Relaxed structures: La3Pt4Ge2Si2

In La3Pt4Ge2Si2, a fraction x of the La atoms was replaced by Ce. Every composition used one cell of 22 atoms with 6 of these sites, and the atoms and the lattice relaxed.

La3Pt4Ge2Si2 (Immm), relaxed in PBEsol:
{"group": "Immm", "cell": {"a": 4.134, "b": 4.273, "c": 25.08}, "sites": [["Ge", "4i", 0, 0, 0.4503], ["La", "2a", 0, 0, 0], ["La", "4j", 0, 0.5, 0.1469], ["Pt", "4i", 0, 0, 0.2479], ["Pt", "4j", 0, 0.5, 0.3986], ["Si", "4j", 0, 0.5, 0.3031]]}
